Relaxed structures: CoAl(110) on V-ended V2AlC(0001) (211 MAX structure)

The metal film is strained to fit the substrate, and the learned potential PET-MAD placed it. DFT then relaxed the substrate's upper half and the film's two nearest planes, with the rest of the film rigid.

The substrate's slab alone (20 Al, 20 C and 40 V atoms), relaxed in r2SCAN+rVV10:
80
Lattice="0 4.9883 0 -14.3999 0 0 0 0 30.1646" pbc="T T F"
Al -11.519 1.662 5.5
Al -8.639 1.662 5.5
Al -5.759 1.662 5.5
Al -2.879 1.662 5.5
Al 0.001 1.662 5.5
Al -12.959 4.156 5.5
Al -10.079 4.156 5.5
Al -7.199 4.156 5.5
Al -4.319 4.156 5.5
Al -1.439 4.156 5.5
V -12.96 0.832 7.651
V -10.08 0.832 7.651
V -7.2 0.832 7.651
V -4.32 0.832 7.651
V -1.44 0.832 7.651
V -11.52 3.326 7.651
V -8.64 3.326 7.651
V -5.76 3.326 7.651
V -2.88 3.326 7.651
V 0 3.326 7.651
C -11.52 0 8.779
C -8.64 0 8.779
C -5.76 0 8.779
C -2.88 0 8.779
C 0 0 8.779
C -12.96 2.494 8.779
C -10.08 2.494 8.779
C -7.2 2.494 8.779
C -4.32 2.494 8.779
C -1.44 2.494 8.779
V -11.52 1.663 9.905
V -8.64 1.663 9.905
V -5.76 1.663 9.905
V -2.88 1.663 9.905
V 0 1.663 9.905
V -12.96 4.157 9.905
V -10.08 4.157 9.905
V -7.2 4.157 9.905
V -4.32 4.157 9.905
V -1.44 4.157 9.905
Al -12.96 0.831 12.056
Al -10.08 0.831 12.056
Al -7.2 0.831 12.056
Al -4.32 0.831 12.056
Al -1.44 0.831 12.056
Al -11.52 3.325 12.056
Al -8.64 3.325 12.056
Al -5.76 3.325 12.056
Al -2.88 3.325 12.056
Al 0 3.325 12.056
V -11.522 1.661 14.214
V -8.642 1.661 14.214
V -5.762 1.661 14.214
V -2.882 1.661 14.214
V -0.002 1.661 14.214
V -12.962 4.155 14.214
V -10.082 4.155 14.214
V -7.202 4.155 14.214
V -4.322 4.155 14.214
V -1.442 4.155 14.214
C -12.962 2.492 15.363
C -10.082 2.492 15.363
C -7.202 2.492 15.363
C -4.322 2.492 15.363
C -1.442 2.492 15.363
C -11.522 4.986 15.363
C -8.642 4.986 15.363
C -5.762 4.986 15.363
C -2.882 4.986 15.363
C -0.002 4.986 15.363
V -12.962 0.829 16.409
V -10.082 0.829 16.409
V -7.202 0.829 16.409
V -4.322 0.829 16.409
V -1.442 0.829 16.409
V -11.522 3.323 16.409
V -8.642 3.323 16.409
V -5.762 3.323 16.409
V -2.882 3.323 16.409
V -0.002 3.323 16.409

The strained film alone (24 Al and 24 Co atoms), relaxed in r2SCAN+rVV10:
48
Lattice="0 4.9883 0 -14.3999 0 0 0 0 30.1646" pbc="T T F"
Al -9.304 1.366 18.679
Al -2.104 1.366 18.679
Al -14.104 3.029 18.679
Al -6.904 3.029 18.679
Al -11.704 4.691 18.679
Al -4.504 4.691 18.679
Co -14.103 0.532 18.811
Co -6.903 0.532 18.811
Co -11.703 2.195 18.811
Co -4.503 2.195 18.811
Co -9.303 3.858 18.811
Co -2.103 3.858 18.811
Co -10.504 0.533 20.723
Co -3.305 0.533 20.723
Al -12.905 1.364 20.686
Al -5.705 1.364 20.686
Co -8.104 2.195 20.723
Co -0.905 2.195 20.723
Al -10.505 3.027 20.686
Al -3.305 3.027 20.686
Co -12.904 3.858 20.723
Co -5.705 3.858 20.723
Al -8.105 4.689 20.686
Al -0.905 4.689 20.686
Co -14.105 0.532 22.655
Co -6.905 0.532 22.655
Al -9.305 1.363 22.655
Al -2.105 1.363 22.655
Co -11.705 2.195 22.655
Co -4.505 2.195 22.655
Al -14.105 3.026 22.655
Al -6.905 3.026 22.655
Co -9.305 3.857 22.655
Co -2.105 3.857 22.655
Al -11.705 4.689 22.655
Al -4.505 4.689 22.655
Co -10.505 0.532 24.647
Co -3.305 0.532 24.647
Al -12.905 1.363 24.647
Al -5.705 1.363 24.647
Co -8.105 2.195 24.647
Co -0.905 2.195 24.647
Al -10.505 3.026 24.647
Al -3.305 3.026 24.647
Co -12.905 3.857 24.647
Co -5.705 3.857 24.647
Al -8.105 4.689 24.647
Al -0.905 4.689 24.647
